Relaxed structures from a DFT study of these cases:
- H2 adsorbed on amorphous HfO2 with 6.7 OH per nm², carrying the product of O-H* + MoO2Cl2 → O-MoO2Cl* + HCl
- the reaction MoO2Cl* + H2 → MoHOCl(OH)* on amorphous HfO2 with 6.7 OH per nm², carrying the product of O-H* + MoO2Cl2 → O-MoO2Cl* + HCl
- the reaction MoO2Cl* + H2 → MoHO2* + HCl on amorphous HfO2 with 6.7 OH per nm², carrying the product of O-H* + MoO2Cl2 → O-MoO2Cl* + HCl

They can include metastable forms and reference structures, such as a clean host or a free molecule. Learned potentials proposed many of the starting structures, and made any amorphous part.

A slab (ClH15Hf28MoO65), relaxed in r2SCAN+rVV10 with the first 49 atoms held:
110
Lattice="11.0452 0 0 -0.3012 10.8186 0 0 0 30" pbc="T T F"
H 3.936 6.808 6
O 4.146 7.474 6.655
H 0.503 1.544 7.021
H 2.618 3.776 7.006
O 1.034 0.885 7.479
O 1.971 3.436 7.627
H 6.892 8.544 7.691
O 1.544 9.102 7.87
O 9.528 8.735 8.066
Hf 3.057 7.979 8.209
H 4.377 10.627 8.22
O 2.018 6.307 8.3
O 4.565 9.685 8.312
O 6.901 8.256 8.61
Hf -0.088 9.996 8.558
O 10.165 4.413 8.75
Hf 2.333 1.742 8.914
O 4.261 1.958 8.916
Hf 1.026 4.792 8.981
H 6.879 6.044 8.958
O 9.872 0.572 9.287
O 6.962 5.309 9.578
O 7.57 2.533 9.751
Hf 8.725 8.243 9.782
O 1.72 0.124 9.932
Hf 5.617 9.168 10.042
O 1.548 3.061 10.13
Hf 8.717 4.309 10.109
O 3.958 7.954 10.117
Hf 5.618 2.347 10.356
O 9.403 6.454 10.39
O 10.53 9.066 10.431
O 5.564 0.263 10.567
Hf 8.797 1.012 10.78
O 7.66 9.826 10.836
O 0.983 5.385 10.872
O 5.046 4.194 10.951
O 6.887 7.56 10.973
O 9.74 2.813 11.216
Hf 6.206 5.764 11.69
O 1.466 8.172 11.661
Hf 0.732 10.249 11.7
Hf -0.152 6.857 11.828
Hf 0.517 3.438 11.92
O 7.726 4.499 11.956
O 4.279 2.08 12.061
O 6.846 1.814 12.203
Hf 3.387 7.977 12.179
O 5.192 9.052 12.168
O 9.948 0.174 12.266
O 0.976 1.476 12.345
O 4.198 6.136 12.344
Hf 5.153 0.309 12.634
O 10.291 5.042 12.582
O 2.784 10.179 12.558
O 9.405 8.128 12.803
Hf 7.388 8.695 12.751
Hf 4.07 4.001 12.854
O 2.096 3.895 13.138
O 6.845 6.83 13.415
O 6.701 10.462 13.487
Hf 7.446 3.141 13.585
O 5.814 4.333 13.697
O 0.437 9.915 13.735
O 0.391 6.874 13.899
Hf 10.77 1.066 13.989
O -0.062 3.156 14.21
O 8.846 1.735 14.29
O 3.06 8.127 14.272
O 4.442 0.124 14.531
Hf 10.259 5.148 14.561
O 8.315 4.677 14.771
Hf 10.118 8.592 14.755
Hf 2.24 10.105 14.756
O 3.239 5.282 14.892
O 7.852 8.707 14.904
O 3.932 2.9 15.03
O 1.568 1.244 15.081
O 6.54 1.876 15.05
Hf 1.888 3.339 15.123
Hf 7.877 0.142 15.154
Hf 7.389 6.515 15.305
H 4.78 7.333 15.251
Hf 1.897 6.826 15.365
O 9.583 10.502 15.377
O 9.447 6.811 15.552
O 0.786 5.043 15.792
O 5.347 6.784 15.814
O 0.977 8.627 15.843
Hf 4.878 1.418 16.033
Hf 4.39 4.891 16.53
H 7.088 4.168 16.659
O 6.602 5 16.657
O 3.099 10.754 16.706
O 6.505 0.04 16.753
O 2.625 3.703 17.099
O 2.917 6.46 17.121
H 6.042 10.057 17.264
H 2.792 0.032 17.445
O 5.127 2.944 17.42
H 2.005 4.241 17.603
H 3.121 6.893 17.952
Cl 7.665 7.459 17.976
H 5.751 3.041 18.154
H 4.268 9.01 18.307
O 4.784 5.52 18.531
H 4.674 8.703 18.853
Mo 6.492 5.691 19.055
O 7.222 4.148 19.182
O 6.449 6.34 20.612

A slab (ClH15Hf28MoO65), relaxed in r2SCAN+rVV10 with the first 49 atoms held:
110
Lattice="11.0452 0 0 -0.3012 10.8186 0 0 0 30" pbc="T T F"
H 3.936 6.808 6
O 4.146 7.474 6.655
H 0.503 1.544 7.021
H 2.618 3.776 7.006
O 1.034 0.885 7.479
O 1.971 3.436 7.627
H 6.892 8.544 7.691
O 1.544 9.102 7.87
O 9.528 8.735 8.066
Hf 3.057 7.979 8.209
H 4.377 10.627 8.22
O 2.018 6.307 8.3
O 4.565 9.685 8.312
O 6.901 8.256 8.61
Hf -0.088 9.996 8.558
O 10.165 4.413 8.75
Hf 2.333 1.742 8.914
O 4.261 1.958 8.916
Hf 1.026 4.792 8.981
H 6.879 6.044 8.958
O 9.872 0.572 9.287
O 6.962 5.309 9.578
O 7.57 2.533 9.751
Hf 8.725 8.243 9.782
O 1.72 0.124 9.932
Hf 5.617 9.168 10.042
O 1.548 3.061 10.13
Hf 8.717 4.309 10.109
O 3.958 7.954 10.117
Hf 5.618 2.347 10.356
O 9.403 6.454 10.39
O 10.53 9.066 10.431
O 5.564 0.263 10.567
Hf 8.797 1.012 10.78
O 7.66 9.826 10.836
O 0.983 5.385 10.872
O 5.046 4.194 10.951
O 6.887 7.56 10.973
O 9.74 2.813 11.216
Hf 6.206 5.764 11.69
O 1.466 8.172 11.661
Hf 0.732 10.249 11.7
Hf -0.152 6.857 11.828
Hf 0.517 3.438 11.92
O 7.726 4.499 11.956
O 4.279 2.08 12.061
O 6.846 1.814 12.203
Hf 3.387 7.977 12.179
O 5.192 9.052 12.168
O 9.949 0.173 12.266
O 0.976 1.476 12.346
O 4.198 6.135 12.344
Hf 5.152 0.308 12.633
O 10.293 5.042 12.584
O 2.785 10.178 12.557
O 9.404 8.127 12.804
Hf 7.388 8.695 12.752
Hf 4.07 4.002 12.852
O 2.097 3.891 13.139
O 6.841 6.831 13.415
O 6.7 10.462 13.488
Hf 7.446 3.141 13.585
O 5.812 4.331 13.697
O 0.438 9.915 13.736
O 0.39 6.873 13.9
Hf 10.772 1.066 13.99
O -0.061 3.156 14.213
O 8.848 1.735 14.285
O 3.061 8.127 14.272
O 4.44 0.133 14.528
Hf 10.259 5.147 14.563
O 8.312 4.682 14.761
Hf 10.118 8.591 14.756
Hf 2.242 10.106 14.757
O 3.24 5.282 14.89
O 7.852 8.707 14.904
O 3.936 2.905 15.041
O 1.571 1.244 15.08
O 6.545 1.878 15.059
Hf 1.89 3.339 15.125
Hf 7.88 0.144 15.153
Hf 7.389 6.514 15.303
H 4.781 7.329 15.253
Hf 1.898 6.827 15.365
O 9.584 10.502 15.377
O 9.447 6.811 15.556
O 0.788 5.044 15.793
O 5.348 6.781 15.816
O 0.977 8.625 15.844
Hf 4.88 1.414 16.038
Hf 4.391 4.881 16.525
H 7.093 4.163 16.648
O 6.604 4.994 16.652
O 3.109 10.744 16.704
O 6.506 0.033 16.751
O 2.624 3.703 17.102
O 2.92 6.457 17.119
H 6.039 10.039 17.24
O 5.127 2.939 17.426
H 10.062 3.722 17.389
H 2.815 -0.001 17.456
H 2.007 4.247 17.605
H 9.43 3.508 17.723
H 3.107 6.87 17.964
Cl 7.658 7.451 17.986
H 5.759 3.04 18.153
O 4.787 5.514 18.53
Mo 6.494 5.674 19.058
O 7.221 4.126 19.17
O 6.455 6.304 20.621

A slab (H14Hf28MoO65), relaxed in r2SCAN+rVV10 with the first 49 atoms held:
108
Lattice="11.0452 0 0 -0.3012 10.8186 0 0 0 30" pbc="T T F"
H 3.936 6.808 6
O 4.146 7.474 6.655
H 0.503 1.544 7.021
H 2.618 3.776 7.006
O 1.034 0.885 7.479
O 1.971 3.436 7.627
H 6.892 8.544 7.691
O 1.544 9.102 7.87
O 9.528 8.735 8.066
Hf 3.057 7.979 8.209
H 4.377 10.627 8.22
O 2.018 6.307 8.3
O 4.565 9.685 8.312
O 6.901 8.256 8.61
Hf -0.088 9.996 8.558
O 10.165 4.413 8.75
Hf 2.333 1.742 8.914
O 4.261 1.958 8.916
Hf 1.026 4.792 8.981
H 6.879 6.044 8.958
O 9.872 0.572 9.287
O 6.962 5.309 9.578
O 7.57 2.533 9.751
Hf 8.725 8.243 9.782
O 1.72 0.124 9.932
Hf 5.617 9.168 10.042
O 1.548 3.061 10.13
Hf 8.717 4.309 10.109
O 3.958 7.954 10.117
Hf 5.618 2.347 10.356
O 9.403 6.454 10.39
O 10.53 9.066 10.431
O 5.564 0.263 10.567
Hf 8.797 1.012 10.78
O 7.66 9.826 10.836
O 0.983 5.385 10.872
O 5.046 4.194 10.951
O 6.887 7.56 10.973
O 9.74 2.813 11.216
Hf 6.206 5.764 11.69
O 1.466 8.172 11.661
Hf 0.732 10.249 11.7
Hf -0.152 6.857 11.828
Hf 0.517 3.438 11.92
O 7.726 4.499 11.956
O 4.279 2.08 12.061
O 6.846 1.814 12.203
Hf 3.387 7.977 12.179
O 5.192 9.052 12.168
O 9.937 0.17 12.271
O 0.97 1.471 12.344
O 4.186 6.128 12.34
Hf 5.143 0.307 12.635
O 10.292 5.037 12.575
O 2.783 10.177 12.555
Hf 7.381 8.703 12.75
O 9.401 8.116 12.797
Hf 4.073 4.008 12.856
O 2.1 3.884 13.151
O 6.795 6.853 13.413
O 6.681 10.46 13.505
Hf 7.438 3.126 13.598
O 5.814 4.333 13.708
O 0.43 9.912 13.733
O 0.391 6.866 13.892
Hf 10.758 1.06 13.989
O -0.064 3.146 14.202
O 8.837 1.723 14.305
O 3.065 8.138 14.275
O 4.417 0.156 14.531
Hf 10.273 5.132 14.55
Hf 10.115 8.593 14.749
O 8.332 4.655 14.767
Hf 2.231 10.104 14.763
O 3.263 5.288 14.904
O 7.873 8.707 14.88
O 1.557 1.238 15.085
O 6.533 1.869 15.068
O 3.932 2.896 15.089
Hf 1.894 3.317 15.13
Hf 7.871 0.121 15.174
Hf 7.429 6.486 15.271
Hf 1.901 6.825 15.343
O 9.586 10.498 15.387
O 9.452 6.797 15.545
H 4.825 7.498 15.562
O 0.795 5.029 15.778
O 0.971 8.621 15.835
O 5.383 6.813 15.958
Hf 4.894 1.381 16.061
Hf 4.336 4.859 16.583
O 6.614 5.057 16.694
O 3.103 10.72 16.701
O 6.191 10.816 16.757
H 7.106 4.266 16.937
O 2.576 3.721 17.143
O 2.852 6.467 17.119
H 7.554 7.314 17.128
H 6.019 10.032 17.318
O 5.1 2.943 17.462
H 2.565 10.688 17.496
H 1.93 4.301 17.564
H 3.052 6.89 17.957
Mo 6.218 6.841 18.232
H 5.217 3.019 18.412
O 4.814 5.658 18.44
O 5.669 8.464 18.387
O 7.307 6.521 19.486

A slab (ClH15Hf28MoO65), relaxed in r2SCAN+rVV10 with the first 49 atoms held:
110
Lattice="11.0452 0 0 -0.3012 10.8186 0 0 0 30" pbc="T T F"
H 3.936 6.808 6
O 4.146 7.474 6.655
H 0.503 1.544 7.021
H 2.618 3.776 7.006
O 1.034 0.885 7.479
O 1.971 3.436 7.627
H 6.892 8.544 7.691
O 1.544 9.102 7.87
O 9.528 8.735 8.066
Hf 3.057 7.979 8.209
H 4.377 10.627 8.22
O 2.018 6.307 8.3
O 4.565 9.685 8.312
O 6.901 8.256 8.61
Hf -0.088 9.996 8.558
O 10.165 4.413 8.75
Hf 2.333 1.742 8.914
O 4.261 1.958 8.916
Hf 1.026 4.792 8.981
H 6.879 6.044 8.958
O 9.872 0.572 9.287
O 6.962 5.309 9.578
O 7.57 2.533 9.751
Hf 8.725 8.243 9.782
O 1.72 0.124 9.932
Hf 5.617 9.168 10.042
O 1.548 3.061 10.13
Hf 8.717 4.309 10.109
O 3.958 7.954 10.117
Hf 5.618 2.347 10.356
O 9.403 6.454 10.39
O 10.53 9.066 10.431
O 5.564 0.263 10.567
Hf 8.797 1.012 10.78
O 7.66 9.826 10.836
O 0.983 5.385 10.872
O 5.046 4.194 10.951
O 6.887 7.56 10.973
O 9.74 2.813 11.216
Hf 6.206 5.764 11.69
O 1.466 8.172 11.661
Hf 0.732 10.249 11.7
Hf -0.152 6.857 11.828
Hf 0.517 3.438 11.92
O 7.726 4.499 11.956
O 4.279 2.08 12.061
O 6.846 1.814 12.203
Hf 3.387 7.977 12.179
O 5.192 9.052 12.168
O 9.948 0.174 12.267
O 0.976 1.475 12.345
O 4.198 6.135 12.345
Hf 5.153 0.309 12.633
O 10.291 5.042 12.582
O 2.784 10.178 12.557
O 9.404 8.128 12.803
Hf 7.388 8.695 12.751
Hf 4.07 4.001 12.853
O 2.096 3.895 13.138
O 6.844 6.83 13.415
O 6.701 10.462 13.486
Hf 7.446 3.14 13.586
O 5.813 4.333 13.698
O 0.437 9.914 13.735
O 0.39 6.874 13.9
Hf 10.771 1.066 13.989
O -0.062 3.156 14.21
O 8.847 1.736 14.289
O 3.059 8.126 14.271
O 4.44 0.128 14.528
Hf 10.259 5.148 14.56
O 8.314 4.677 14.77
Hf 10.118 8.592 14.756
Hf 2.241 10.105 14.757
O 3.238 5.283 14.893
O 7.851 8.708 14.904
O 3.932 2.901 15.033
O 1.569 1.243 15.081
O 6.541 1.876 15.053
Hf 1.888 3.339 15.124
Hf 7.878 0.143 15.153
Hf 7.388 6.515 15.305
H 4.778 7.332 15.25
Hf 1.897 6.826 15.365
O 9.583 10.502 15.377
O 9.445 6.811 15.554
O 0.785 5.042 15.793
O 5.345 6.784 15.814
O 0.975 8.626 15.844
Hf 4.877 1.416 16.034
Hf 4.389 4.889 16.531
O 6.505 0.035 16.75
H 7.087 4.168 16.659
O 6.601 5 16.656
O 3.106 10.747 16.703
O 2.623 3.703 17.1
O 2.917 6.46 17.121
H 6.039 10.041 17.241
O 5.126 2.943 17.421
H 2.811 0.003 17.454
H 2.002 4.241 17.602
H 3.1 6.873 17.967
Cl 7.65 7.463 17.982
H 5.756 3.042 18.149
O 4.783 5.519 18.533
Mo 6.491 5.685 19.06
O 7.219 4.14 19.174
O 6.453 6.317 20.623
H 4.265 0.177 22.491
H 3.319 10.639 22.577

A slab (ClH15Hf28MoO65), relaxed in r2SCAN+rVV10 with the first 49 atoms held:
110
Lattice="11.0452 0 0 -0.3012 10.8186 0 0 0 30" pbc="T T F"
H 3.936 6.808 6
O 4.146 7.474 6.655
H 0.503 1.544 7.021
H 2.618 3.776 7.006
O 1.034 0.885 7.479
O 1.971 3.436 7.627
H 6.892 8.544 7.691
O 1.544 9.102 7.87
O 9.528 8.735 8.066
Hf 3.057 7.979 8.209
H 4.377 10.627 8.22
O 2.018 6.307 8.3
O 4.565 9.685 8.312
O 6.901 8.256 8.61
Hf -0.088 9.996 8.558
O 10.165 4.413 8.75
Hf 2.333 1.742 8.914
O 4.261 1.958 8.916
Hf 1.026 4.792 8.981
H 6.879 6.044 8.958
O 9.872 0.572 9.287
O 6.962 5.309 9.578
O 7.57 2.533 9.751
Hf 8.725 8.243 9.782
O 1.72 0.124 9.932
Hf 5.617 9.168 10.042
O 1.548 3.061 10.13
Hf 8.717 4.309 10.109
O 3.958 7.954 10.117
Hf 5.618 2.347 10.356
O 9.403 6.454 10.39
O 10.53 9.066 10.431
O 5.564 0.263 10.567
Hf 8.797 1.012 10.78
O 7.66 9.826 10.836
O 0.983 5.385 10.872
O 5.046 4.194 10.951
O 6.887 7.56 10.973
O 9.74 2.813 11.216
Hf 6.206 5.764 11.69
O 1.466 8.172 11.661
Hf 0.732 10.249 11.7
Hf -0.152 6.857 11.828
Hf 0.517 3.438 11.92
O 7.726 4.499 11.956
O 4.279 2.08 12.061
O 6.846 1.814 12.203
Hf 3.387 7.977 12.179
O 5.192 9.052 12.168
O 9.948 0.174 12.267
O 0.975 1.475 12.345
O 4.198 6.135 12.345
Hf 5.153 0.309 12.633
O 10.292 5.042 12.582
O 2.784 10.178 12.557
O 9.405 8.128 12.803
Hf 7.388 8.695 12.751
Hf 4.07 4.002 12.853
O 2.096 3.89 13.138
O 6.845 6.83 13.414
O 6.7 10.462 13.487
Hf 7.446 3.14 13.586
O 5.813 4.331 13.698
O 0.438 9.915 13.736
O 0.389 6.874 13.899
Hf 10.772 1.066 13.989
O -0.062 3.156 14.212
O 8.847 1.735 14.288
O 3.06 8.127 14.271
O 4.439 0.133 14.528
Hf 10.259 5.148 14.561
O 8.314 4.678 14.77
Hf 10.118 8.592 14.756
Hf 2.242 10.105 14.757
O 3.236 5.281 14.889
O 7.851 8.707 14.904
O 3.935 2.906 15.042
O 1.57 1.244 15.081
O 6.542 1.876 15.055
Hf 1.888 3.34 15.126
Hf 7.878 0.143 15.153
H 4.777 7.328 15.248
Hf 7.389 6.516 15.304
Hf 1.897 6.827 15.365
O 9.584 10.502 15.377
O 9.446 6.812 15.555
O 0.785 5.043 15.793
O 5.345 6.779 15.81
O 0.976 8.625 15.844
Hf 4.879 1.415 16.038
Hf 4.389 4.886 16.526
H 7.092 4.17 16.664
O 6.605 5.002 16.66
O 3.109 10.744 16.704
O 6.506 0.034 16.75
O 2.624 3.707 17.102
O 2.92 6.461 17.116
H 6.037 10.041 17.243
O 5.128 2.941 17.424
H 2.515 10.816 17.457
H 2.006 4.248 17.606
H 3.105 6.892 17.954
Cl 7.641 7.477 17.975
H 5.749 3.039 18.16
O 4.783 5.509 18.531
Mo 6.488 5.696 19.055
O 7.231 4.16 19.188
H 3.179 8.212 19.69
H 3.705 7.703 19.825
O 6.433 6.347 20.61

A slab (ClH13Hf28MoO65), relaxed in r2SCAN+rVV10 with the first 49 atoms held:
108
Lattice="11.0452 0 0 -0.3012 10.8186 0 0 0 30" pbc="T T F"
H 3.936 6.808 6
O 4.146 7.474 6.655
H 0.503 1.544 7.021
H 2.618 3.776 7.006
O 1.034 0.885 7.479
O 1.971 3.436 7.627
H 6.892 8.544 7.691
O 1.544 9.102 7.87
O 9.528 8.735 8.066
Hf 3.057 7.979 8.209
H 4.377 10.627 8.22
O 2.018 6.307 8.3
O 4.565 9.685 8.312
O 6.901 8.256 8.61
Hf -0.088 9.996 8.558
O 10.165 4.413 8.75
Hf 2.333 1.742 8.914
O 4.261 1.958 8.916
Hf 1.026 4.792 8.981
H 6.879 6.044 8.958
O 9.872 0.572 9.287
O 6.962 5.309 9.578
O 7.57 2.533 9.751
Hf 8.725 8.243 9.782
O 1.72 0.124 9.932
Hf 5.617 9.168 10.042
O 1.548 3.061 10.13
Hf 8.717 4.309 10.109
O 3.958 7.954 10.117
Hf 5.618 2.347 10.356
O 9.403 6.454 10.39
O 10.53 9.066 10.431
O 5.564 0.263 10.567
Hf 8.797 1.012 10.78
O 7.66 9.826 10.836
O 0.983 5.385 10.872
O 5.046 4.194 10.951
O 6.887 7.56 10.973
O 9.74 2.813 11.216
Hf 6.206 5.764 11.69
O 1.466 8.172 11.661
Hf 0.732 10.249 11.7
Hf -0.152 6.857 11.828
Hf 0.517 3.438 11.92
O 7.726 4.499 11.956
O 4.279 2.08 12.061
O 6.846 1.814 12.203
Hf 3.387 7.977 12.179
O 5.192 9.052 12.168
O 9.949 0.174 12.266
O 0.976 1.476 12.345
O 4.198 6.136 12.345
Hf 5.152 0.309 12.633
O 10.291 5.042 12.582
O 2.784 10.179 12.557
O 9.404 8.128 12.803
Hf 7.388 8.695 12.751
Hf 4.07 4.001 12.853
O 2.096 3.896 13.139
O 6.844 6.83 13.415
O 6.701 10.462 13.486
Hf 7.446 3.141 13.585
O 5.813 4.333 13.697
O 0.437 9.915 13.736
O 0.39 6.874 13.9
Hf 10.771 1.066 13.989
O -0.062 3.156 14.211
O 8.847 1.736 14.288
O 3.059 8.127 14.271
O 4.441 0.128 14.529
Hf 10.259 5.148 14.561
O 8.315 4.678 14.771
Hf 10.118 8.592 14.756
Hf 2.241 10.105 14.757
O 3.239 5.283 14.894
O 7.851 8.707 14.904
O 3.932 2.9 15.031
O 1.569 1.244 15.081
O 6.542 1.876 15.054
Hf 1.889 3.339 15.124
Hf 7.878 0.144 15.153
Hf 7.388 6.515 15.304
H 4.778 7.332 15.25
Hf 1.897 6.826 15.365
O 9.583 10.502 15.376
O 9.445 6.812 15.554
O 0.785 5.043 15.793
O 5.346 6.785 15.814
O 0.976 8.626 15.844
Hf 4.877 1.416 16.034
Hf 4.39 4.89 16.532
O 6.504 0.036 16.75
H 7.087 4.169 16.66
O 6.601 5.001 16.656
O 3.106 10.747 16.704
O 2.624 3.703 17.1
O 2.917 6.461 17.121
H 6.038 10.043 17.242
O 5.126 2.944 17.42
H 2.811 0.004 17.454
H 2.002 4.241 17.602
H 3.098 6.875 17.967
Cl 7.65 7.465 17.982
H 5.755 3.042 18.15
O 4.783 5.52 18.534
Mo 6.492 5.688 19.06
O 7.223 4.144 19.174
O 6.452 6.321 20.622
